Relaxed structures from a DFT study of an adlayer of Cp on Si-terminated C54-TiSi2(111)

They can include metastable forms and reference structures, such as a clean host or a free molecule. Learned potentials proposed many of the starting structures, and made any amorphous part.

A slab (C10H10Si64Ti32), relaxed in rev-vdW-DF2 with the first 40 atoms held:
116
Lattice="13.9682 0 0 -5.9337 13.0041 0 0 0 25" pbc="T T F"
Si 10.981 0.555 6
Si 1.509 2.181 6
Si 6.006 3.806 6
Si 10.502 5.432 6
Si 1.03 7.057 6
Si 5.526 8.683 6
Si -3.946 10.308 6
Si 0.551 11.934 6
Si 8.08 1.548 6.934
Si -1.392 3.174 6.934
Si 3.104 4.799 6.934
Si 7.601 6.425 6.934
Si -1.871 8.05 6.934
Si 2.625 9.676 6.934
Si 7.122 11.301 6.934
Si -2.35 12.927 6.934
Ti 13.449 0.798 7.256
Ti 3.977 2.423 7.256
Ti 8.473 4.049 7.256
Ti -0.999 5.674 7.256
Ti 3.498 7.3 7.256
Ti 7.994 8.925 7.256
Ti -1.478 10.551 7.256
Ti 3.019 12.176 7.256
Ti 6.051 0.165 8.19
Ti 10.548 1.791 8.19
Ti 1.076 3.416 8.19
Ti 5.572 5.042 8.19
Ti 10.068 6.667 8.19
Ti 0.597 8.293 8.19
Ti 5.093 9.918 8.19
Ti -4.379 11.544 8.19
Si 1.948 1.04 8.512
Si 6.445 2.666 8.512
Si 10.941 4.291 8.512
Si 1.469 5.917 8.512
Si 5.965 7.542 8.512
Si -3.506 9.168 8.512
Si 0.99 10.793 8.512
Si 5.486 12.419 8.512
Si 8.487 0.452 9.44
Si -1.925 11.842 9.448
Si 12.987 2.089 9.452
Si 3.537 3.697 9.461
Si 8.028 5.323 9.459
Si -1.443 6.964 9.455
Si 3.052 8.573 9.46
Si 7.552 10.211 9.463
Si 4.346 1.289 9.729
Si 8.838 2.917 9.72
Si -0.636 4.552 9.732
Si 3.857 6.162 9.738
Si 8.354 7.787 9.734
Si -1.113 9.435 9.74
Si 3.37 11.04 9.719
Si 7.865 12.693 9.747
Si 1.424 2.275 10.537
Si 5.95 3.908 10.55
Si 5.455 8.787 10.549
Si -3.977 10.424 10.521
Si 10.91 0.684 10.576
Si 10.441 5.541 10.551
Si 0.98 7.169 10.56
Si 0.448 12.056 10.571
Ti 6.835 1.527 11.117
Ti 11.315 3.158 11.116
Ti 1.85 4.766 11.135
Ti 6.341 6.399 11.137
Ti -3.131 8.021 11.147
Ti -3.594 12.908 11.142
Ti 1.368 9.67 11.151
Ti 5.855 11.292 11.153
Ti 3.932 2.528 11.893
Ti 8.417 4.135 11.903
Ti -1.078 5.8 11.903
Ti 3.415 7.416 11.907
Ti 7.912 9.027 11.898
Ti -1.543 10.673 11.95
Ti 2.866 12.276 11.862
Ti 13.321 0.899 12
Si -0.271 3.46 12.25
Si -0.726 8.315 12.21
Si 8.255 11.564 12.193
Si 4.801 0.168 12.289
Si 9.324 1.756 12.252
Si 4.235 5.073 12.269
Si 8.719 6.678 12.255
Si 3.738 9.958 12.255
Si 1.639 2.129 12.881
Si 6.119 3.679 12.912
Si 10.607 5.3 12.913
Si 1.13 6.909 12.926
Si 5.616 8.584 12.912
Si -3.88 10.148 12.858
Si 11.003 0.132 13.016
Si 0.668 11.745 13.085
H 12.798 1.926 14.692
H 0.81 0.112 14.828
C 12.688 0.845 14.761
C 7.779 12.905 14.89
C 11.408 0.151 15.005
H -0.541 9.472 15.001
C -0.635 10.55 15.11
C 0.487 11.492 15.109
C 7.198 11.646 15.262
H 7.75 10.72 15.41
H -2.798 10.845 15.433
H 1.487 11.19 15.436
C -1.799 11.268 15.356
C 5.831 11.794 15.359
H 10.556 0.668 15.457
C -0.089 12.786 15.46
H 6.409 0.708 15.552
H 5.114 11.008 15.593
C -1.46 12.645 15.559
H 3.763 0.445 15.743

A slab (C20H20Si64Ti32), relaxed in rev-vdW-DF2 with the first 40 atoms held:
136
Lattice="13.9682 0 0 -5.9337 13.0041 0 0 0 25" pbc="T T F"
Si 10.981 0.555 6
Si 1.509 2.181 6
Si 6.006 3.806 6
Si 10.502 5.432 6
Si 1.03 7.057 6
Si 5.526 8.683 6
Si -3.946 10.308 6
Si 0.551 11.934 6
Si 8.08 1.548 6.934
Si -1.392 3.174 6.934
Si 3.104 4.799 6.934
Si 7.601 6.425 6.934
Si -1.871 8.05 6.934
Si 2.625 9.676 6.934
Si 7.122 11.301 6.934
Si -2.35 12.927 6.934
Ti 13.449 0.798 7.256
Ti 3.977 2.423 7.256
Ti 8.473 4.049 7.256
Ti -0.999 5.674 7.256
Ti 3.498 7.3 7.256
Ti 7.994 8.925 7.256
Ti -1.478 10.551 7.256
Ti 3.019 12.176 7.256
Ti 6.051 0.165 8.19
Ti 10.548 1.791 8.19
Ti 1.076 3.416 8.19
Ti 5.572 5.042 8.19
Ti 10.068 6.667 8.19
Ti 0.597 8.293 8.19
Ti 5.093 9.918 8.19
Ti -4.379 11.544 8.19
Si 1.948 1.04 8.512
Si 6.445 2.666 8.512
Si 10.941 4.291 8.512
Si 1.469 5.917 8.512
Si 5.965 7.542 8.512
Si -3.506 9.168 8.512
Si 0.99 10.793 8.512
Si 5.486 12.419 8.512
Si 8.497 0.457 9.449
Si 3.521 3.708 9.45
Si -1.454 6.959 9.449
Si 7.538 10.21 9.45
Si 12.987 2.077 9.452
Si 8.012 5.328 9.452
Si 3.036 8.579 9.452
Si -1.939 11.83 9.452
Si 4.335 1.283 9.72
Si 8.835 2.93 9.74
Si -0.64 4.534 9.72
Si 3.859 6.182 9.74
Si 8.352 7.785 9.72
Si -1.116 9.433 9.74
Si 3.377 11.036 9.72
Si 7.877 12.684 9.74
Si 10.932 0.673 10.566
Si 1.423 2.28 10.552
Si 5.957 3.924 10.566
Si 10.415 5.531 10.552
Si 0.981 7.175 10.566
Si 5.44 8.782 10.552
Si -3.994 10.426 10.566
Si 0.464 12.033 10.552
Ti 11.32 3.151 11.127
Ti 6.344 6.402 11.127
Ti 1.369 9.653 11.127
Ti -3.607 12.904 11.127
Ti 6.83 1.534 11.16
Ti 1.855 4.785 11.16
Ti -3.121 8.037 11.16
Ti 5.872 11.288 11.16
Ti 3.903 2.518 11.869
Ti -1.073 5.769 11.869
Ti 7.92 9.02 11.869
Ti 2.944 12.271 11.869
Ti 13.36 0.861 11.99
Ti 8.384 4.113 11.99
Ti 3.409 7.364 11.99
Ti -1.567 10.615 11.99
Si 4.711 0.178 12.233
Si 9.333 1.743 12.205
Si -0.264 3.429 12.233
Si 4.357 4.994 12.205
Si 8.728 6.68 12.233
Si -0.618 8.245 12.205
Si 3.753 9.931 12.233
Si 8.375 11.496 12.205
Si 1.648 2.107 12.907
Si 10.64 5.358 12.907
Si 5.665 8.609 12.907
Si 0.689 11.86 12.907
Si 11.04 0.175 13.021
Si 6.065 3.427 13.021
Si 1.089 6.677 13.021
Si -3.886 9.928 13.021
H 13.029 1.868 14.727
H 8.056 5.119 14.726
H 3.079 8.37 14.726
H -1.895 11.621 14.726
C 12.805 0.807 14.82
C 7.831 4.058 14.819
C 2.855 7.309 14.819
C -2.12 10.56 14.819
H 9.826 3.114 14.901
H 4.851 6.367 14.901
H -0.124 9.616 14.901
H -5.1 12.869 14.901
C 11.456 0.254 15.016
C 8.744 3.014 14.967
C 6.481 3.506 15.016
C 3.769 6.265 14.967
C 1.505 6.756 15.016
C -1.207 9.516 14.967
C -3.47 10.008 15.016
C 7.786 12.768 14.967
C 8.023 1.82 15.304
C 3.048 5.072 15.304
C -1.928 8.322 15.304
C 7.065 11.574 15.304
H 8.455 0.83 15.439
C 6.677 2.113 15.37
H 3.481 4.082 15.439
C 1.702 5.363 15.37
H -1.496 7.332 15.439
C -3.274 8.615 15.37
H 7.498 10.584 15.439
C 5.719 11.865 15.37
H 10.656 0.858 15.452
H 5.681 4.111 15.452
H 0.705 7.36 15.452
H -4.269 10.612 15.452
H 5.872 1.407 15.572
H 0.898 4.657 15.573
H 9.89 7.909 15.572
H 4.915 11.159 15.573

A slab (C20H20Si64Ti32), relaxed in rev-vdW-DF2 with the first 40 atoms held:
136
Lattice="13.9682 0 0 -5.9337 13.0041 0 0 0 25" pbc="T T F"
Si 10.981 0.555 6
Si 1.509 2.181 6
Si 6.006 3.806 6
Si 10.502 5.432 6
Si 1.03 7.057 6
Si 5.526 8.683 6
Si -3.946 10.308 6
Si 0.551 11.934 6
Si 8.08 1.548 6.934
Si -1.392 3.174 6.934
Si 3.104 4.799 6.934
Si 7.601 6.425 6.934
Si -1.871 8.05 6.934
Si 2.625 9.676 6.934
Si 7.122 11.301 6.934
Si -2.35 12.927 6.934
Ti 13.449 0.798 7.256
Ti 3.977 2.423 7.256
Ti 8.473 4.049 7.256
Ti -0.999 5.674 7.256
Ti 3.498 7.3 7.256
Ti 7.994 8.925 7.256
Ti -1.478 10.551 7.256
Ti 3.019 12.176 7.256
Ti 6.051 0.165 8.19
Ti 10.548 1.791 8.19
Ti 1.076 3.416 8.19
Ti 5.572 5.042 8.19
Ti 10.068 6.667 8.19
Ti 0.597 8.293 8.19
Ti 5.093 9.918 8.19
Ti -4.379 11.544 8.19
Si 1.948 1.04 8.512
Si 6.445 2.666 8.512
Si 10.941 4.291 8.512
Si 1.469 5.917 8.512
Si 5.965 7.542 8.512
Si -3.506 9.168 8.512
Si 0.99 10.793 8.512
Si 5.486 12.419 8.512
Si 8.512 0.461 9.454
Si 13.003 2.094 9.452
Si 3.537 3.712 9.455
Si 8.028 5.345 9.453
Si -1.439 6.962 9.454
Si 3.052 8.596 9.452
Si 7.554 10.213 9.455
Si -1.923 11.847 9.453
Si 4.345 1.298 9.721
Si 8.842 2.937 9.745
Si -0.63 4.549 9.721
Si 3.866 6.188 9.745
Si 8.363 7.8 9.721
Si -1.109 9.439 9.745
Si 3.387 11.051 9.721
Si 7.883 12.69 9.745
Si 10.963 0.678 10.543
Si 5.988 3.93 10.543
Si 1.012 7.18 10.543
Si -3.963 10.432 10.543
Si 1.443 2.294 10.568
Si 10.436 5.545 10.569
Si 5.461 8.796 10.568
Si 0.485 12.048 10.569
Ti 6.826 1.512 11.109
Ti 1.851 4.762 11.109
Ti -3.125 8.014 11.109
Ti 5.868 11.264 11.11
Ti 11.327 3.167 11.18
Ti 6.352 6.418 11.18
Ti 1.376 9.669 11.179
Ti -3.599 12.92 11.18
Ti 3.862 2.487 11.904
Ti -1.114 5.738 11.905
Ti 7.879 8.989 11.904
Ti 2.903 12.241 11.905
Ti 13.385 0.885 12.003
Ti 8.409 4.136 12.004
Ti 3.433 7.387 12.003
Ti -1.542 10.638 12.004
Si 4.832 0.139 12.22
Si 9.225 1.77 12.184
Si -0.144 3.39 12.22
Si 4.249 5.021 12.184
Si 8.849 6.641 12.22
Si -0.726 8.272 12.183
Si 3.872 9.892 12.219
Si 8.267 11.523 12.184
Si 11.021 0.305 12.883
Si 6.045 3.555 12.883
Si 1.07 6.806 12.883
Si -3.905 10.057 12.883
Si 1.648 1.899 13.081
Si 10.641 5.149 13.081
Si 5.665 8.404 13.08
Si 0.69 11.651 13.081
H 12.945 1.663 14.728
H 7.966 4.924 14.726
H 2.989 8.173 14.725
H -1.984 11.426 14.725
C -0.136 1.055 14.902
C 8.85 4.31 14.899
C 3.876 7.564 14.9
C -1.101 10.812 14.899
C 1.227 1.586 15.061
H 8.027 2.267 15.071
C 8.881 2.942 15.135
C 10.216 4.831 15.06
H 3.066 5.517 15.075
C 3.916 6.197 15.137
C 5.239 8.094 15.06
H -1.923 8.77 15.07
C -1.069 9.444 15.134
C 0.266 11.334 15.061
H 7.09 12.012 15.077
C 7.939 12.692 15.139
C 2.029 0.455 15.507
H 1.389 2.586 15.482
C 10.215 2.57 15.515
C 11.01 3.695 15.505
C 5.252 5.833 15.518
H 10.384 5.829 15.485
C 6.04 6.963 15.507
C 0.264 9.072 15.515
H 5.402 9.095 15.48
C 1.059 10.197 15.506
C -4.693 12.329 15.519
H 0.434 12.332 15.485
H 3.091 0.51 15.742
H 12.073 3.742 15.741
H 7.103 7.017 15.743
H 2.122 10.244 15.743
H 10.537 1.558 15.756
H 5.581 4.824 15.761
H 0.587 8.06 15.757
H -4.363 11.32 15.762

A slab (C20H20Si64Ti32), relaxed in rev-vdW-DF2 with the first 40 atoms held:
136
Lattice="13.9682 0 0 -5.9337 13.0041 0 0 0 25" pbc="T T F"
Si 10.981 0.555 6
Si 1.509 2.181 6
Si 6.006 3.806 6
Si 10.502 5.432 6
Si 1.03 7.057 6
Si 5.526 8.683 6
Si -3.946 10.308 6
Si 0.551 11.934 6
Si 8.08 1.548 6.934
Si -1.392 3.174 6.934
Si 3.104 4.799 6.934
Si 7.601 6.425 6.934
Si -1.871 8.05 6.934
Si 2.625 9.676 6.934
Si 7.122 11.301 6.934
Si -2.35 12.927 6.934
Ti 13.449 0.798 7.256
Ti 3.977 2.423 7.256
Ti 8.473 4.049 7.256
Ti -0.999 5.674 7.256
Ti 3.498 7.3 7.256
Ti 7.994 8.925 7.256
Ti -1.478 10.551 7.256
Ti 3.019 12.176 7.256
Ti 6.051 0.165 8.19
Ti 10.548 1.791 8.19
Ti 1.076 3.416 8.19
Ti 5.572 5.042 8.19
Ti 10.068 6.667 8.19
Ti 0.597 8.293 8.19
Ti 5.093 9.918 8.19
Ti -4.379 11.544 8.19
Si 1.948 1.04 8.512
Si 6.445 2.666 8.512
Si 10.941 4.291 8.512
Si 1.469 5.917 8.512
Si 5.965 7.542 8.512
Si -3.506 9.168 8.512
Si 0.99 10.793 8.512
Si 5.486 12.419 8.512
Si 8.487 0.46 9.438
Si 8.024 5.332 9.449
Si -1.463 6.961 9.438
Si -1.927 11.834 9.45
Si 12.988 2.084 9.456
Si 3.539 3.704 9.467
Si 3.036 8.586 9.457
Si 7.556 10.206 9.467
Si 4.348 1.281 9.729
Si 8.847 2.929 9.734
Si -0.642 4.545 9.719
Si 3.849 6.184 9.748
Si 8.366 7.784 9.729
Si -1.104 9.429 9.732
Si 3.376 11.047 9.719
Si 7.866 12.686 9.748
Si 1.421 2.273 10.544
Si 5.988 3.914 10.534
Si 5.439 8.775 10.544
Si -3.966 10.416 10.533
Si 10.922 0.685 10.578
Si 10.405 5.552 10.574
Si 0.971 7.189 10.579
Si 0.452 12.052 10.572
Ti 6.833 1.514 11.128
Ti 11.32 3.169 11.141
Ti 6.361 6.405 11.146
Ti -3.116 8.021 11.123
Ti 1.37 9.673 11.145
Ti -3.592 12.907 11.145
Ti 1.846 4.783 11.158
Ti 5.864 11.285 11.158
Ti 3.93 2.5 11.89
Ti -1.15 5.772 11.866
Ti 7.952 9.002 11.891
Ti -1.521 10.633 11.945
Ti 2.87 12.274 11.864
Ti 13.331 0.885 12.001
Ti 8.427 4.131 11.953
Ti 3.38 7.386 12.002
Si 9.335 1.739 12.226
Si -0.271 3.452 12.242
Si 4.257 5.042 12.192
Si -0.615 8.242 12.23
Si 3.747 9.954 12.245
Si 8.275 11.543 12.194
Si 4.799 0.134 12.286
Si 8.828 6.636 12.287
Si 1.64 2.141 12.893
Si 6.09 3.613 12.877
Si 5.66 8.643 12.893
Si -3.853 10.122 12.878
Si 11.006 0.124 13.019
Si 1.055 6.623 13.02
Si 10.63 5.204 13.088
Si 0.677 11.733 13.091
H 12.834 1.919 14.686
H 2.869 8.421 14.689
H 0.823 0.082 14.837
C 12.71 0.841 14.775
H 4.841 6.599 14.834
C 2.754 7.342 14.775
C 3.774 6.394 14.904
C 7.789 12.891 14.908
C 11.421 0.164 15.012
H 9.091 2.998 14.954
C 1.47 6.654 15.012
H -0.593 9.482 15.02
C 9.168 4.072 15.112
C 10.417 4.835 15.103
C 0.51 11.463 15.12
C -0.642 10.56 15.158
C 3.186 5.137 15.273
C 7.192 11.639 15.278
H 3.735 4.207 15.414
H 11.374 4.382 15.384
C 8.131 4.947 15.402
C 1.82 5.291 15.367
H 7.733 10.705 15.421
H 1.509 11.134 15.427
C -1.774 11.315 15.428
C 5.827 11.803 15.37
H 10.574 0.69 15.464
H 7.075 4.687 15.457
C 10.051 6.188 15.504
H 0.621 7.171 15.469
H -2.79 10.932 15.504
C -0.014 12.777 15.48
H 6.518 0.681 15.553
H 1.099 4.508 15.599
C 8.675 6.252 15.628
H 10.751 7.016 15.606
H 5.099 11.026 15.602
C -1.385 12.681 15.614
H 3.867 0.505 15.807
H 8.095 7.149 15.842

A slab (C20H20Si64Ti32), relaxed in rev-vdW-DF2 with the first 40 atoms held:
136
Lattice="13.9682 0 0 -5.9337 13.0041 0 0 0 25" pbc="T T F"
Si 10.981 0.555 6
Si 1.509 2.181 6
Si 6.006 3.806 6
Si 10.502 5.432 6
Si 1.03 7.057 6
Si 5.526 8.683 6
Si -3.946 10.308 6
Si 0.551 11.934 6
Si 8.08 1.548 6.934
Si -1.392 3.174 6.934
Si 3.104 4.799 6.934
Si 7.601 6.425 6.934
Si -1.871 8.05 6.934
Si 2.625 9.676 6.934
Si 7.122 11.301 6.934
Si -2.35 12.927 6.934
Ti 13.449 0.798 7.256
Ti 3.977 2.423 7.256
Ti 8.473 4.049 7.256
Ti -0.999 5.674 7.256
Ti 3.498 7.3 7.256
Ti 7.994 8.925 7.256
Ti -1.478 10.551 7.256
Ti 3.019 12.176 7.256
Ti 6.051 0.165 8.19
Ti 10.548 1.791 8.19
Ti 1.076 3.416 8.19
Ti 5.572 5.042 8.19
Ti 10.068 6.667 8.19
Ti 0.597 8.293 8.19
Ti 5.093 9.918 8.19
Ti -4.379 11.544 8.19
Si 1.948 1.04 8.512
Si 6.445 2.666 8.512
Si 10.941 4.291 8.512
Si 1.469 5.917 8.512
Si 5.965 7.542 8.512
Si -3.506 9.168 8.512
Si 0.99 10.793 8.512
Si 5.486 12.419 8.512
Si 3.528 3.707 9.449
Si 8.009 5.335 9.438
Si 7.545 10.208 9.45
Si -1.943 11.839 9.438
Si 8.491 0.459 9.457
Si 13.011 2.078 9.467
Si -1.46 6.961 9.457
Si 3.059 8.58 9.467
Si 4.35 1.304 9.734
Si 8.83 2.92 9.719
Si -0.647 4.558 9.748
Si 3.869 6.158 9.728
Si 8.367 7.804 9.732
Si -1.12 9.421 9.719
Si 3.37 11.06 9.748
Si 7.886 12.66 9.728
Si 10.893 0.647 10.543
Si 1.492 2.289 10.533
Si 0.942 7.149 10.543
Si 5.505 8.791 10.533
Si 5.909 3.927 10.574
Si 10.443 5.563 10.579
Si -4.044 10.426 10.572
Si 0.492 12.064 10.578
Ti 6.823 1.544 11.141
Ti 1.865 4.78 11.146
Ti 6.355 6.395 11.122
Ti -3.127 8.047 11.144
Ti 5.88 11.281 11.146
Ti -3.596 12.893 11.126
Ti 11.318 3.158 11.158
Ti 1.368 9.659 11.158
Ti 13.402 0.874 11.89
Ti 8.322 4.147 11.866
Ti 3.455 7.376 11.89
Ti 7.95 9.007 11.946
Ti -1.627 10.648 11.864
Ti 3.93 2.505 11.955
Ti -1.116 5.761 12.003
Ti 2.9 12.263 12.001
Si 4.839 0.113 12.226
Si 9.2 1.827 12.243
Si -0.239 3.416 12.192
Si 8.857 6.617 12.229
Si -0.75 8.329 12.245
Si 3.779 9.918 12.195
Si 4.332 5.01 12.286
Si 8.339 11.512 12.285
Si 11.112 0.516 12.892
Si 1.593 1.984 12.876
Si 1.164 7.019 12.892
Si 5.617 8.495 12.876
Si 10.526 4.997 13.02
Si 0.576 11.5 13.02
Si 6.135 3.581 13.088
Si -3.819 10.102 13.09
H 8.327 0.298 14.684
H -1.628 6.799 14.687
H 0.345 4.978 14.833
C -1.742 5.72 14.774
H 4.361 11.476 14.836
C 2.276 12.224 14.775
H 4.583 1.375 14.948
C -0.722 4.773 14.904
C 3.294 11.275 14.907
C 10.942 5.031 15.013
H 8.826 7.855 15.007
C 0.99 11.539 15.012
C 4.661 2.449 15.105
C 5.912 3.209 15.104
C 8.799 8.933 15.147
C -3.998 9.812 15.117
C -1.308 3.516 15.274
C 2.704 10.02 15.278
H -0.758 2.586 15.416
H 6.868 2.754 15.386
H 2.568 3.07 15.441
C 3.625 3.327 15.391
C 11.294 3.668 15.369
H 3.25 9.089 15.422
H -3.007 9.462 15.422
C 7.683 9.71 15.417
C 1.338 10.176 15.371
C 5.547 4.563 15.505
H 10.093 5.548 15.468
H 6.658 9.348 15.488
C -4.496 11.135 15.483
H 0.14 12.061 15.464
H 10.573 2.885 15.601
C 4.171 4.63 15.622
H 6.25 5.389 15.61
H 0.614 9.396 15.604
C 8.098 11.067 15.612
H -3.88 12.03 15.562
H 3.592 5.528 15.834
H 7.433 11.907 15.806

A slab (C25H25Si64Ti32), relaxed in rev-vdW-DF2 with the first 40 atoms held:
146
Lattice="13.9682 0 0 -5.9337 13.0041 0 0 0 25" pbc="T T F"
Si 10.981 0.555 6
Si 1.509 2.181 6
Si 6.006 3.806 6
Si 10.502 5.432 6
Si 1.03 7.057 6
Si 5.526 8.683 6
Si -3.946 10.308 6
Si 0.551 11.934 6
Si 8.08 1.548 6.934
Si -1.392 3.174 6.934
Si 3.104 4.799 6.934
Si 7.601 6.425 6.934
Si -1.871 8.05 6.934
Si 2.625 9.676 6.934
Si 7.122 11.301 6.934
Si -2.35 12.927 6.934
Ti 13.449 0.798 7.256
Ti 3.977 2.423 7.256
Ti 8.473 4.049 7.256
Ti -0.999 5.674 7.256
Ti 3.498 7.3 7.256
Ti 7.994 8.925 7.256
Ti -1.478 10.551 7.256
Ti 3.019 12.176 7.256
Ti 6.051 0.165 8.19
Ti 10.548 1.791 8.19
Ti 1.076 3.416 8.19
Ti 5.572 5.042 8.19
Ti 10.068 6.667 8.19
Ti 0.597 8.293 8.19
Ti 5.093 9.918 8.19
Ti -4.379 11.544 8.19
Si 1.948 1.04 8.512
Si 6.445 2.666 8.512
Si 10.941 4.291 8.512
Si 1.469 5.917 8.512
Si 5.965 7.542 8.512
Si -3.506 9.168 8.512
Si 0.99 10.793 8.512
Si 5.486 12.419 8.512
Si 8.502 0.449 9.443
Si 8.012 5.324 9.45
Si -1.47 6.972 9.449
Si 12.994 2.079 9.467
Si 3.54 3.715 9.458
Si 3.04 8.572 9.455
Si 7.543 10.205 9.455
Si -1.942 11.842 9.451
Si 4.342 1.301 9.736
Si 8.843 2.915 9.732
Si -0.634 4.54 9.725
Si 8.362 7.782 9.715
Si -1.11 9.432 9.748
Si 3.374 11.034 9.709
Si 7.871 12.681 9.737
Si 3.87 6.179 9.762
Si 1.45 2.283 10.532
Si 5.443 8.785 10.543
Si 0.483 12.037 10.547
Si 10.909 0.687 10.574
Si 5.951 3.934 10.582
Si 10.401 5.549 10.569
Si 0.982 7.166 10.589
Si -3.983 10.411 10.569
Ti 6.354 6.416 11.12
Ti 1.365 9.652 11.103
Ti 5.865 11.294 11.148
Ti -3.612 12.892 11.141
Ti 6.828 1.526 11.153
Ti 11.311 3.169 11.173
Ti 1.877 4.778 11.18
Ti -3.111 8.023 11.194
Ti 8.376 4.12 11.909
Ti -1.147 5.756 11.865
Ti 7.94 8.992 11.877
Ti 2.94 12.275 11.857
Ti 13.342 0.846 11.991
Ti 3.943 2.517 11.951
Ti 3.393 7.363 12.015
Ti -1.54 10.599 12
Si 4.745 0.145 12.176
Si -0.28 3.433 12.236
Si 8.803 6.616 12.247
Si -0.593 8.212 12.231
Si 3.756 9.934 12.219
Si 8.354 11.484 12.191
Si 9.312 1.757 12.258
Si 4.41 4.999 12.264
Si 1.603 2.094 12.871
Si 5.672 8.625 12.89
Si 0.713 11.808 12.901
Si 11.026 0.168 13.016
Si 1.058 6.552 13.042
Si -3.879 9.963 13.022
Si 6.162 3.423 13.096
Si 10.599 5.18 13.094
H 2.43 8.723 14.538
H -1.731 11.638 14.553
H 12.925 1.871 14.697
C 12.744 0.802 14.783
C 2.51 7.664 14.776
C -2.039 10.62 14.774
H 3.578 3.141 14.877
C 7.757 12.79 14.923
H -5.133 12.929 14.85
C 11.414 0.208 15.006
C 4.449 2.51 15.038
C 1.359 6.768 15.029
H -0.127 9.543 15.006
C -3.431 10.204 15.004
C 5.846 2.977 15.054
C 10.541 5.163 15.09
C 3.669 6.962 15.1
H 4.684 7.354 15.061
C -1.214 9.541 15.076
H 10.387 6.246 15.218
H 3.545 0.534 15.349
C 4.438 1.157 15.308
C 7.078 11.576 15.279
H 10.592 0.794 15.427
C 6.631 1.798 15.425
H 8.399 4.463 15.372
H 0.415 7.168 15.411
H 7.545 10.602 15.418
H -4.18 10.917 15.36
C 5.724 11.827 15.358
H 7.715 1.789 15.524
H 6.084 3.938 15.532
H -1.198 5.005 15.533
C -2.028 8.461 15.545
C -3.35 8.861 15.539
C 5.787 0.722 15.557
C 9.453 4.302 15.594
C 1.931 5.554 15.587
C 3.302 5.676 15.611
H 4.945 11.098 15.574
C 11.769 4.603 15.69
H -1.67 7.479 15.848
H 9.755 8.267 15.838
H 0.151 12.708 15.806
H 1.353 4.683 15.896
H 4.004 4.927 15.965
C 9.999 3.312 16.364
C 11.434 3.499 16.423
H 9.452 2.521 16.878
H 12.124 2.855 16.967

A slab (C25H25Si64Ti32), relaxed in rev-vdW-DF2 with the first 40 atoms held:
146
Lattice="13.9682 0 0 -5.9337 13.0041 0 0 0 25" pbc="T T F"
Si 10.981 0.555 6
Si 1.509 2.181 6
Si 6.006 3.806 6
Si 10.502 5.432 6
Si 1.03 7.057 6
Si 5.526 8.683 6
Si -3.946 10.308 6
Si 0.551 11.934 6
Si 8.08 1.548 6.934
Si -1.392 3.174 6.934
Si 3.104 4.799 6.934
Si 7.601 6.425 6.934
Si -1.871 8.05 6.934
Si 2.625 9.676 6.934
Si 7.122 11.301 6.934
Si -2.35 12.927 6.934
Ti 13.449 0.798 7.256
Ti 3.977 2.423 7.256
Ti 8.473 4.049 7.256
Ti -0.999 5.674 7.256
Ti 3.498 7.3 7.256
Ti 7.994 8.925 7.256
Ti -1.478 10.551 7.256
Ti 3.019 12.176 7.256
Ti 6.051 0.165 8.19
Ti 10.548 1.791 8.19
Ti 1.076 3.416 8.19
Ti 5.572 5.042 8.19
Ti 10.068 6.667 8.19
Ti 0.597 8.293 8.19
Ti 5.093 9.918 8.19
Ti -4.379 11.544 8.19
Si 1.948 1.04 8.512
Si 6.445 2.666 8.512
Si 10.941 4.291 8.512
Si 1.469 5.917 8.512
Si 5.965 7.542 8.512
Si -3.506 9.168 8.512
Si 0.99 10.793 8.512
Si 5.486 12.419 8.512
Si 8.502 0.446 9.445
Si -1.469 6.971 9.45
Si 12.994 2.079 9.457
Si 3.534 3.707 9.456
Si 8.012 5.321 9.451
Si 3.038 8.573 9.456
Si 7.538 10.205 9.457
Si -1.941 11.839 9.451
Si 4.341 1.29 9.723
Si 8.844 2.913 9.725
Si -0.643 4.54 9.724
Si 8.365 7.78 9.72
Si -1.109 9.436 9.746
Si 3.377 11.031 9.713
Si 7.872 12.681 9.742
Si 3.868 6.178 9.757
Si 0.474 12.031 10.546
Si 10.917 0.681 10.57
Si 1.44 2.278 10.554
Si 5.942 3.925 10.58
Si 10.396 5.554 10.592
Si 0.977 7.169 10.579
Si 5.449 8.775 10.55
Si -3.986 10.421 10.564
Ti 6.828 1.525 11.146
Ti 11.317 3.158 11.139
Ti 6.364 6.405 11.137
Ti 1.368 9.65 11.117
Ti -3.606 12.897 11.141
Ti 1.87 4.781 11.173
Ti -3.114 8.039 11.177
Ti 5.865 11.29 11.16
Ti 3.931 2.523 11.886
Ti 8.362 4.118 11.896
Ti -1.156 5.76 11.878
Ti 7.941 8.985 11.877
Ti 2.947 12.271 11.859
Ti 13.354 0.857 11.998
Ti 3.401 7.348 12.015
Ti -1.55 10.618 11.997
Si 4.736 0.17 12.2
Si 9.303 1.762 12.233
Si -0.26 3.431 12.213
Si -0.602 8.228 12.223
Si 3.756 9.928 12.224
Si 8.354 11.485 12.196
Si 4.4 4.98 12.261
Si 8.84 6.601 12.294
Si 1.646 2.115 12.91
Si 5.672 8.623 12.903
Si 0.706 11.857 12.902
Si 11.024 0.206 13.021
Si 1.062 6.608 13.029
Si -3.889 9.954 13.013
Si 6.138 3.409 13.117
Si 10.623 5.124 13.133
H 2.858 8.494 14.616
H -1.927 11.76 14.619
H 12.964 1.881 14.749
H 10.412 3.348 14.749
C 2.75 7.419 14.749
C -2.135 10.7 14.748
C 12.744 0.819 14.823
C 3.775 6.488 14.943
H 4.841 6.696 14.872
C -1.209 9.671 14.929
H -0.128 9.776 14.858
H -5.157 12.89 14.888
C 11.397 0.26 15.026
C 10.704 4.384 14.997
C 1.468 6.737 15.016
C -3.477 10.144 14.989
C 7.729 12.78 14.953
C 6.167 3.04 15.098
H -1.01 4.103 15.135
H 4.055 2.19 15.293
C -1.917 8.485 15.316
C 7.015 11.582 15.287
C 5.128 2.029 15.39
C 7.439 2.36 15.418
H 8.415 2.836 15.372
C 3.192 5.252 15.377
H 0.621 7.275 15.449
C -3.264 8.769 15.393
H 7.453 10.593 15.413
H -4.278 10.759 15.406
C 5.668 11.87 15.365
H 10.584 0.856 15.45
H 6.027 4.052 15.512
C 1.825 5.4 15.452
H -1.483 7.501 15.481
H 3.741 4.342 15.598
C -1.91 4.529 15.577
H 9.915 8.057 15.63
H 4.868 11.159 15.567
H 1.111 4.63 15.739
C 5.745 0.861 15.757
C 7.175 1.065 15.768
H 8.742 5.198 15.825
C 9.822 5.108 15.937
H 7.914 0.304 16.02
H -0.687 12.932 16.019
C -1.992 5.296 16.703
C 10.59 5.657 16.925
H -1.158 5.599 17.338
H 10.231 6.277 17.746
